Relaxed point defects in Cu2CdSiTe2S2 (Fmm2)

Each is one defect in a periodic cell, named by the atoms that it adds and removes. Nearby atoms may have rearranged, and its site needn't be the most stable one. Unless it was free, the lattice is the bulk crystal's, which may come from another functional.

Cd in place of one Si atom (Cd7Cu12S12Si5Te12, charge -2), loosely relaxed in r2SCAN:
48
Lattice="-4.0979 8.2659 5.5021 -4.0979 8.2659 -5.5021 -8.1957 -8.2659 0" pbc="T T T"
Cu -10.208 2.118 -5.474
Cu -6.178 6.141 -5.461
Cd -8.222 4.121 -3.332
Cd -4.125 8.268 -3.276
Si -8.154 0.001 -3.218
Si -4.054 4.087 -3.158
Si -12.319 4.174 -3.163
Si -8.229 8.252 -3.215
Te -8.136 -1.942 -1.655
Te -8.13 1.941 -1.654
Te -8.236 6.293 -1.651
Te -8.229 10.196 -1.677
Te -12.279 2.213 -1.575
Te -4.088 6.037 -1.585
Te -4.053 2.202 -1.497
Te -12.297 6.054 -1.52
Cu -10.189 -2.059 -0.113
Cu -10.18 2.112 -0.109
Cu -6.195 6.177 -0.119
Cu -6.211 10.348 -0.113
Cu -6.167 -2.03 -0.034
Cu -6.151 2.083 -0.025
Cu -10.231 6.184 -0.027
Cu -10.196 10.32 -0.036
Cu -2.035 2.133 0.088
Cu -14.312 6.172 0.078
S -10.237 0.016 0.802
S -6.182 8.251 0.816
S -6.475 -4.071 1.035
S -5.885 0.009 1.024
S -2.383 -0.026 1.005
S -9.933 4.121 1.033
S -6.454 4.134 0.993
S -10.504 8.25 0.988
S -14.01 8.283 1.045
S -9.989 -4.043 1.102
S -9.911 12.325 1.086
S -6.386 12.326 1.071
Cd -4.115 8.241 2.226
Cd -8.23 -0.004 2.264
Si -8.191 4.126 2.316
Cd -4.171 4.248 2.336
Cd -8.198 8.271 2.268
Cd -12.267 4.009 2.355
Te -8.193 6.025 3.949
Te -8.165 2.216 3.964
Te -12.285 1.978 4.13
Te -4.082 6.24 4.149

Si in place of one S atom (Cd6Cu12S11Si7Te12, charge -2), relaxed in r2SCAN:
48
Lattice="-4.0979 8.2659 5.5021 -4.0979 8.2659 -5.5021 -8.1957 -8.2659 0" pbc="T T T"
S -5.881 4.128 -4.434
S -6.407 8.259 -4.439
Cd -12.043 0 -3.328
Si -8.29 0.007 -3.247
Si -12.219 4.087 -3.171
Cd -8.231 4.053 -3.179
Si -8.183 8.267 -3.206
Si -4.131 4.135 -3.148
Te -12.372 5.98 -1.55
Te -8.231 6.344 -1.587
Te -8.212 10.187 -1.596
Te -8.135 -1.905 -1.542
Te -8.148 1.868 -1.511
Te -12.295 2.188 -1.501
Te -4.059 2.212 -1.515
Te -4.114 6.045 -1.536
Cu -10.214 -2.09 -0.052
Cu -6.191 6.245 -0.052
Cu -6.134 -2.018 0.011
Cu -1.978 2.047 -0.009
Cu -10.22 2.096 -0.019
Cu -6.117 2.088 -0.001
Cu -14.413 6.153 0.04
Cu -10.31 6.238 -0.043
Cu -10.274 10.332 -0.026
Cu -6.197 10.302 -0.02
Si -14.082 8.291 0.75
S -9.885 -4.163 1.047
S -6.382 -4.119 0.995
S -10.554 -0.024 0.997
S -9.935 4.169 1.039
S -6.429 4.171 0.965
S -5.89 8.257 1.046
S -6.519 12.347 1.004
S -5.863 0.024 1.069
S -10.476 8.271 1.053
Cd -4.088 4.132 2.192
Cd -12.364 4.223 2.214
Cd -8.252 -0.037 2.327
Si -8.157 4.148 2.278
Cd -8.239 8.259 2.312
Si -4.111 8.263 2.294
Te -12.289 1.959 3.838
Te -8.208 2.244 3.9
Te -4.104 6.313 3.883
Te -8.168 6.02 3.959
Cu -10.266 2.144 5.449
Cu -6.123 6.217 5.497

Si in place of one S atom (Cd6Cu12S11Si7Te12, charge -1, atomic moments summing to 0.6 μB), loosely relaxed in r2SCAN:
48
Lattice="-4.0979 8.2659 5.5021 -4.0979 8.2659 -5.5021 -8.1957 -8.2659 0" pbc="T T T"
S -5.875 4.132 -4.445
Cd -12.212 0.01 -3.417
Si -8.158 0.008 -3.241
Si -12.266 4.108 -3.166
Cd -8.234 4.077 -3.196
Si -4.122 4.141 -3.172
Si -8.203 8.263 -3.196
Te -8.144 -1.904 -1.553
Te -12.29 2.163 -1.558
Te -4.099 6.081 -1.592
Te -8.192 6.337 -1.579
Te -8.2 10.187 -1.601
Te -8.143 1.883 -1.537
Te -4.066 2.235 -1.527
Te -12.339 5.995 -1.514
Cu -10.234 -2.073 -0.057
Cu -6.204 -6.157 0.036
Cu -6.15 -2.002 0.008
Cu -10.227 2.08 -0.043
Cu -6.122 2.087 -0.003
Cu -1.999 2.07 -0.016
Cu -14.399 6.174 0.049
Cu -10.249 6.218 -0.027
Cu -6.138 6.211 -0.04
Cu -10.239 10.343 -0.028
Cu -6.173 10.296 -0.039
Si -14.061 8.271 0.839
S -9.913 -4.135 1.039
S -6.426 -4.091 1.011
S -10.535 -0.017 1.003
S -2.367 -0.01 1.001
S -9.951 4.133 1.041
S -6.456 4.143 0.999
S -10.418 8.268 1.027
S -5.858 8.252 1.033
S -6.498 12.341 0.992
S -5.885 0.03 1.075
Cd -4.107 4.128 2.202
Cd -12.36 4.204 2.233
Cd -8.247 -0.027 2.339
Si -8.198 4.13 2.311
Cd -8.172 8.275 2.316
Si -4.095 8.262 2.299
Te -12.297 1.948 3.856
Te -8.196 6.029 3.948
Te -4.101 6.31 3.888
Te -8.228 2.224 3.978
Cu -6.14 6.2 5.471

Si in place of one Te atom (Cd6Cu12S12Si7Te11, charge -2), loosely relaxed in r2SCAN:
48
Lattice="-4.0979 8.2659 5.5021 -4.0979 8.2659 -5.5021 -8.1957 -8.2659 0" pbc="T T T"
Cu -10.276 2.067 -5.478
S -9.929 0.007 -4.422
S -5.935 4.124 -4.433
Si -8.166 -0.048 -3.214
Cd -8.322 4.046 -3.198
Si -4.146 4.19 -3.207
Si -8.215 8.238 -3.233
Si -12.291 3.973 -2.995
Cd -12.372 0.431 -2.905
Te -8.183 -2.071 -1.702
Te -4.048 2.278 -1.56
Te -12.292 6.084 -1.579
Te -4.081 6.121 -1.64
Te -8.172 6.318 -1.588
Te -8.198 10.126 -1.581
Te -8.173 1.815 -1.537
Si -12.27 2.395 -1.373
Cu -10.373 2.084 -0.201
Cu -6.001 10.365 -0.23
Cu -10.212 -2.104 -0.073
Cu -6.201 -2.1 -0.065
Cu -10.244 6.209 -0.053
Cu -6.098 6.198 -0.061
Cu -6.115 2.064 -0.039
Cu -2.002 2.087 0.026
Cu -14.314 6.235 0.003
Cu -10.251 10.337 -0.039
S -6.562 12.375 0.924
S -6.477 -4.147 1.041
S -10.551 -0.035 0.964
S -5.89 -0.034 1.015
S -2.357 -0.016 1.017
S -9.84 4.118 0.965
S -6.358 4.132 1.022
S -10.481 8.259 1.022
S -5.859 8.264 1.018
S -9.906 -4.128 1.082
Cd -12.321 3.978 1.953
Cd -8.268 0.021 2.275
Cd -4.012 4.113 2.294
Si -8.141 4.166 2.287
Si -4.099 8.238 2.28
Cd -8.167 8.318 2.302
Te -12.28 1.911 3.876
Te -8.205 2.248 3.932
Te -8.19 6.065 3.927
Te -4.086 6.351 3.955
Cu -6.167 6.191 5.484

Si in place of one Te atom (Cd6Cu12S12Si7Te11, charge -1, atomic moments summing to 0.6 μB), loosely relaxed in r2SCAN:
48
Lattice="-4.0979 8.2659 5.5021 -4.0979 8.2659 -5.5021 -8.1957 -8.2659 0" pbc="T T T"
S -5.896 4.116 -4.454
Si -8.188 -0.016 -3.221
Cd -8.271 4.108 -3.218
Si -4.124 4.152 -3.203
Si -8.192 8.26 -3.234
Si -12.293 4.003 -3.075
Cd -12.344 0.293 -3.03
Te -8.173 -1.979 -1.635
Te -4.093 2.24 -1.554
Te -12.288 6.04 -1.579
Te -4.082 6.08 -1.629
Te -8.18 6.353 -1.581
Te -8.072 10.165 -1.583
Te -8.307 1.872 -1.55
Si -12.287 2.295 -1.536
Cu -10.228 -2.087 -0.061
Cu -10.506 2.07 -0.109
Cu -6.205 2.071 -0.072
Cu -6.112 6.205 -0.052
Cu -10.172 10.342 -0.074
Cu -5.899 10.337 -0.115
Cu -6.181 -2.076 -0.022
Cu -2.022 2.094 -0.002
Cu -14.311 6.227 -0.008
Cu -10.248 6.215 -0.038
S -6.456 -4.147 1.029
S -10.556 -0.027 0.995
S -5.878 0.001 1.029
S -2.358 -0.018 0.984
S -9.902 4.126 0.996
S -6.403 4.132 1
S -14.029 8.27 1.043
S -10.503 8.273 1.009
S -5.844 8.261 1.037
S -6.496 12.38 0.965
S -9.923 -4.12 1.056
Cd -12.318 4.066 2.131
Cd -8.247 -0.016 2.282
Si -8.168 4.139 2.288
Cd -4.058 4.142 2.255
Si -4.095 8.243 2.313
Cd -8.194 8.278 2.293
Te -12.269 1.905 3.911
Te -8.152 2.216 3.921
Te -8.201 6.034 3.929
Te -4.082 6.34 3.961
Cu -10.225 2.079 5.493
Cu -6.165 6.185 5.477

Si in place of one Cu atom (Cd6Cu11S12Si7Te12, charge +3), loosely relaxed in r2SCAN:
48
Lattice="-4.0979 8.2659 5.5021 -4.0979 8.2659 -5.5021 -8.1957 -8.2659 0" pbc="T T T"
S -9.998 0.155 -4.483
Si -8.11 0.085 -3.189
Si -12.389 4.037 -3.171
Si -4.034 4.141 -3.175
Cd -7.975 4.197 -3.163
Si -8.269 8.25 -3.185
Cd -4.424 8.186 -3.142
Te -8.223 -1.863 -1.598
Te -8.175 1.957 -1.579
Te -12.289 2.146 -1.557
Te -4.061 2.196 -1.578
Te -12.263 5.97 -1.59
Te -8.23 10.188 -1.596
Te -4.076 6.008 -1.525
Te -8.193 6.37 -1.519
Cu -6.135 -2.129 -0.115
Cu -10.231 2.076 -0.052
Cu -14.344 6.314 -0.061
Cu -10.232 -2.016 -0.005
Cu -6.134 2.019 -0.041
Cu -10.264 6.153 -0.02
Cu -6.133 6.231 0.028
Cu -6.174 10.397 -0.046
Cu -2.121 2.111 0.07
Cu -10.159 10.319 0.094
S -6.39 -4.294 0.949
S -9.974 -4.101 1.022
S -5.911 -0.059 1.021
S -10.501 0.034 1.013
S -2.458 -0.018 0.955
S -9.993 4.089 1.039
S -6.491 4.089 0.988
S -10.521 8.224 0.982
S -5.811 8.325 1.042
S -9.859 12.415 1.016
S -6.396 12.452 0.995
Cd -8.217 -0.122 2.235
Cd -4.174 4.147 2.247
Cd -12.308 4.235 2.226
Si -12.253 -0.055 2.278
Si -8.233 4.17 2.269
Cd -8.189 8.256 2.254
Te -8.179 6.023 3.913
Te -4.09 6.353 3.938
Te -12.37 1.932 3.971
Te -8.081 2.172 3.978
Si -10.227 2.069 5.324
Cu -6.148 6.2 5.478

Si in place of one Cu atom (Cd6Cu11S12Si7Te12, charge +2, atomic moments summing to 0.6 μB), loosely relaxed in r2SCAN:
48
Lattice="-4.0979 8.2659 5.5021 -4.0979 8.2659 -5.5021 -8.1957 -8.2659 0" pbc="T T T"
Si -8.173 -0.018 -3.216
Si -12.342 4.125 -3.198
Si -4.066 4.108 -3.173
Cd -8.09 4.193 -3.193
Cd -4.244 8.198 -3.211
Si -8.233 8.28 -3.184
Te -8.196 -1.899 -1.561
Te -8.216 1.914 -1.638
Te -12.277 2.179 -1.616
Te -12.264 6.005 -1.572
Te -4.086 6.01 -1.553
Te -8.225 10.196 -1.583
Te -4.074 2.191 -1.545
Te -8.165 6.379 -1.537
Cu -6.125 -1.926 -0.088
Cu -10.242 2.079 -0.067
Cu -6.187 2.069 -0.065
Cu -14.323 6.061 -0.063
Cu -6.156 10.293 -0.076
Si -6.155 -6.146 0.014
Cu -10.247 -2.046 -0.023
Cu -2.063 2.096 0.038
Cu -10.231 6.185 -0.039
Cu -6.12 6.217 0.024
Cu -10.205 10.323 0.052
S -9.974 -4.108 1.033
S -6.438 -3.991 0.965
S -10.501 0.019 0.992
S -2.404 -0.01 0.984
S -9.987 4.112 1.016
S -6.498 4.11 0.993
S -14.062 8.071 1.026
S -10.536 8.231 0.984
S -6.414 12.313 1.013
S -9.899 12.406 1.031
S -5.909 0.047 1.064
S -5.801 8.285 1.056
Cd -12.311 4.225 2.22
Cd -8.206 8.283 2.244
Si -12.234 -0.05 2.293
Cd -8.243 -0.064 2.276
Cd -4.169 4.145 2.253
Si -8.248 4.186 2.28
Te -12.32 1.942 3.947
Te -8.172 6.062 3.914
Te -4.084 6.339 3.947
Te -8.151 2.215 3.983
Cu -6.144 6.202 5.489
